Relaxed structures: CaZnAl

In CaZnAl, every Al atom was replaced by Si, In or Sn. Each began in the structure of CaZnAl, and the atoms and the lattice relaxed within its symmetry.

CaZnAl (C2/m), relaxed in PBEsol (our DFT code):
{"group": "C2/m", "cell": {"a": 10.449, "b": 4.465, "c": 7.236, "beta": 131.86}, "sites": [["Al", "4i", 0.1666, 0.5, 0.1012], ["Ca", "4i", 0.0495, 0, 0.304], ["Zn", "4i", 0.161, 0.5, 0.7146]]}

CaZnAl (C2/m), relaxed in GAM (VASP):
{"group": "C2/m", "cell": {"a": 10.398, "b": 4.597, "c": 6.972, "beta": 130.36}, "sites": [["Al", "4i", 0.1644, 0.5, 0.1126], ["Ca", "4i", 0.0366, 0, 0.2871], ["Zn", "4i", 0.1656, 0.5, 0.7106]]}

CaZnAl (C2/m), relaxed in N12 (VASP):
{"group": "C2/m", "cell": {"a": 10.42, "b": 4.487, "c": 7.199, "beta": 132.01}, "sites": [["Al", "4i", 0.1641, 0.5, 0.1021], ["Ca", "4i", 0.0501, 0, 0.3033], ["Zn", "4i", 0.1627, 0.5, 0.7182]]}

CaZnAl (C2/m), relaxed in r2SCAN+SOC (our DFT code):
{"group": "C2/m", "cell": {"a": 10.563, "b": 4.491, "c": 7.321, "beta": 132.02}, "sites": [["Al", "4i", 0.1658, 0.5, 0.1016], ["Ca", "4i", 0.0485, 0, 0.3035], ["Zn", "4i", 0.163, 0.5, 0.7183]]}

CaZnAl (C2/m), relaxed in HSE06 (our DFT code):
{"group": "C2/m", "cell": {"a": 10.665, "b": 4.548, "c": 7.351, "beta": 132.03}, "sites": [["Al", "4i", 0.1644, 0.5, 0.1059], ["Ca", "4i", 0.0455, 0, 0.2997], ["Zn", "4i", 0.1645, 0.5, 0.7184]]}

CaZnAl (C2/m), relaxed in WC (SIESTA):
{"group": "C2/m", "cell": {"a": 10.451, "b": 4.48, "c": 7.23, "beta": 132.24}, "sites": [["Al", "4i", 0.1663, 0.5, 0.1007], ["Ca", "4i", 0.0499, 0, 0.3038], ["Zn", "4i", 0.1597, 0.5, 0.7126]]}

CaZnSi (C2/m), relaxed in PBEsol (our DFT code):
{"group": "C2/m", "cell": {"a": 10.242, "b": 4.328, "c": 7.128, "beta": 133.64}, "sites": [["Ca", "4i", 0.0469, 0, 0.796], ["Si", "4i", 0.156, 0.5, 0.2079], ["Zn", "4i", 0.1655, 0.5, 0.5978]]}

CaZnSi (C2/m), relaxed in N12 (VASP):
{"group": "C2/m", "cell": {"a": 10.129, "b": 4.284, "c": 6.985, "beta": 132.93}, "sites": [["Ca", "4i", 0.05, 0, 0.8008], ["Si", "4i", 0.1542, 0.5, 0.2026], ["Zn", "4i", 0.1682, 0.5, 0.5952]]}

CaZnSi (C2/m), relaxed in r2SCAN+SOC (our DFT code):
{"group": "C2/m", "cell": {"a": 10.34, "b": 4.345, "c": 7.232, "beta": 133.57}, "sites": [["Ca", "4i", 0.0464, 0, 0.7952], ["Si", "4i", 0.155, 0.5, 0.2048], ["Zn", "4i", 0.1665, 0.5, 0.5983]]}

CaZnSi (C2/m), relaxed in HSE06 (our DFT code):
{"group": "C2/m", "cell": {"a": 10.357, "b": 4.369, "c": 7.214, "beta": 132.7}, "sites": [["Ca", "4i", 0.0495, 0, 0.8004], ["Si", "4i", 0.1533, 0.5, 0.2014], ["Zn", "4i", 0.1675, 0.5, 0.5945]]}

CaZnSi (C2/m), relaxed in WC (SIESTA):
{"group": "C2/m", "cell": {"a": 10.198, "b": 4.348, "c": 7.112, "beta": 133.55}, "sites": [["Ca", "4i", 0.0478, 0, 0.7972], ["Si", "4i", 0.1567, 0.5, 0.2097], ["Zn", "4i", 0.1629, 0.5, 0.5964]]}

CaZnIn (C2/m), relaxed in r2SCAN (our DFT code):
{"group": "C2/m", "cell": {"a": 10.978, "b": 4.64, "c": 7.451, "beta": 131.48}, "sites": [["Ca", "4i", 0.0438, 0, 0.2974], ["In", "4i", 0.1732, 0.5, 0.1141], ["Zn", "4i", 0.1519, 0.5, 0.6952]]}

CaZnIn (C2/m), relaxed in N12 (VASP):
{"group": "C2/m", "cell": {"a": 10.832, "b": 4.635, "c": 7.29, "beta": 130.43}, "sites": [["Ca", "4i", 0.0457, 0, 0.2984], ["In", "4i", 0.1733, 0.5, 0.1116], ["Zn", "4i", 0.1512, 0.5, 0.6907]]}

CaZnIn (C2/m), relaxed in r2SCAN+SOC (our DFT code):
{"group": "C2/m", "cell": {"a": 10.975, "b": 4.64, "c": 7.449, "beta": 131.52}, "sites": [["Ca", "4i", 0.0436, 0, 0.2972], ["In", "4i", 0.1731, 0.5, 0.1144], ["Zn", "4i", 0.152, 0.5, 0.6954]]}

CaZnIn (C2/m), relaxed in HSE06 (our DFT code):
{"group": "C2/m", "cell": {"a": 11.079, "b": 4.702, "c": 7.499, "beta": 131.59}, "sites": [["Ca", "4i", 0.0421, 0, 0.2951], ["In", "4i", 0.1721, 0.5, 0.1159], ["Zn", "4i", 0.1542, 0.5, 0.6972]]}

CaZnIn (C2/m), relaxed in WC (SIESTA):
{"group": "C2/m", "cell": {"a": 10.834, "b": 4.622, "c": 7.304, "beta": 131.27}, "sites": [["Ca", "4i", 0.0431, 0, 0.2964], ["In", "4i", 0.1725, 0.5, 0.1146], ["Zn", "4i", 0.1511, 0.5, 0.6905]]}

CaZnSn (C2/m), relaxed in PBEsol (our DFT code):
{"group": "C2/m", "cell": {"a": 10.94, "b": 4.571, "c": 7.406, "beta": 131.21}, "sites": [["Ca", "4i", 0.0456, 0, 0.7958], ["Sn", "4i", 0.1728, 0.5, 0.228], ["Zn", "4i", 0.1464, 0.5, 0.5909]]}

CaZnSn (C2/m), relaxed in N12 (VASP):
{"group": "C2/m", "cell": {"a": 11.022, "b": 4.582, "c": 7.302, "beta": 131.19}, "sites": [["Ca", "4i", 0.0463, 0, 0.7964], ["Sn", "4i", 0.1728, 0.5, 0.2306], ["Zn", "4i", 0.1481, 0.5, 0.6013]]}

CaZnSn (C2/m), relaxed in r2SCAN+SOC (our DFT code):
{"group": "C2/m", "cell": {"a": 10.96, "b": 4.612, "c": 7.537, "beta": 131.07}, "sites": [["Ca", "4i", 0.044, 0, 0.7948], ["Sn", "4i", 0.1724, 0.5, 0.2247], ["Zn", "4i", 0.1465, 0.5, 0.5861]]}

CaZnSn (C2/m), relaxed in HSE06 (our DFT code):
{"group": "C2/m", "cell": {"a": 10.99, "b": 4.666, "c": 7.575, "beta": 130.97}, "sites": [["Ca", "4i", 0.0438, 0, 0.7953], ["Sn", "4i", 0.1705, 0.5, 0.2218], ["Zn", "4i", 0.1487, 0.5, 0.5874]]}

CaZnSn (C2/m), relaxed in WC (SIESTA):
{"group": "C2/m", "cell": {"a": 10.926, "b": 4.585, "c": 7.355, "beta": 130.89}, "sites": [["Ca", "4i", 0.0454, 0, 0.7955], ["Sn", "4i", 0.173, 0.5, 0.2273], ["Zn", "4i", 0.146, 0.5, 0.5948]]}

CaZnSi (C2/m), held on the lattice of CaZnAl, relaxed in r2SCAN (our DFT code):
{"group": "C2/m", "cell": {"a": 10.563, "b": 4.491, "c": 7.321, "beta": 132.02}, "sites": [["Ca", "4i", 0.046, 0, 0.2963], ["Si", "4i", 0.1521, 0.5, 0.0998], ["Zn", "4i", 0.1708, 0.5, 0.7453]]}

CaZnSi (C2/m), held on the lattice of CaZnAl, relaxed in PBEsol (our DFT code):
{"group": "C2/m", "cell": {"a": 10.449, "b": 4.465, "c": 7.236, "beta": 131.86}, "sites": [["Ca", "4i", 0.0457, 0, 0.2959], ["Si", "4i", 0.1535, 0.5, 0.1004], ["Zn", "4i", 0.1694, 0.5, 0.7418]]}

CaZnSi (C2/m), held on the lattice of CaZnAl, relaxed in N12 (VASP):
{"group": "C2/m", "cell": {"a": 10.419, "b": 4.487, "c": 7.199, "beta": 132.0}, "sites": [["Ca", "4i", 0.0471, 0, 0.2948], ["Si", "4i", 0.152, 0.5, 0.1029], ["Zn", "4i", 0.1736, 0.5, 0.7524]]}

CaZnSi (C2/m), held on the lattice of CaZnAl, relaxed in r2SCAN+SOC (our DFT code):
{"group": "C2/m", "cell": {"a": 10.563, "b": 4.491, "c": 7.321, "beta": 132.02}, "sites": [["Ca", "4i", 0.046, 0, 0.2963], ["Si", "4i", 0.1521, 0.5, 0.0998], ["Zn", "4i", 0.1708, 0.5, 0.7453]]}

CaZnSi (C2/m), held on the lattice of CaZnAl, relaxed in HSE06 (our DFT code):
{"group": "C2/m", "cell": {"a": 10.669, "b": 4.548, "c": 7.35, "beta": 132.03}, "sites": [["Ca", "4i", 0.048, 0, 0.296], ["Si", "4i", 0.1508, 0.5, 0.1002], ["Zn", "4i", 0.1707, 0.5, 0.7485]]}

CaZnSi (C2/m), held on the lattice of CaZnAl, relaxed in WC (SIESTA):
{"group": "C2/m", "cell": {"a": 10.454, "b": 4.48, "c": 7.232, "beta": 132.23}, "sites": [["Ca", "4i", 0.0462, 0, 0.2963], ["Si", "4i", 0.1553, 0.5, 0.1013], ["Zn", "4i", 0.1647, 0.5, 0.7338]]}
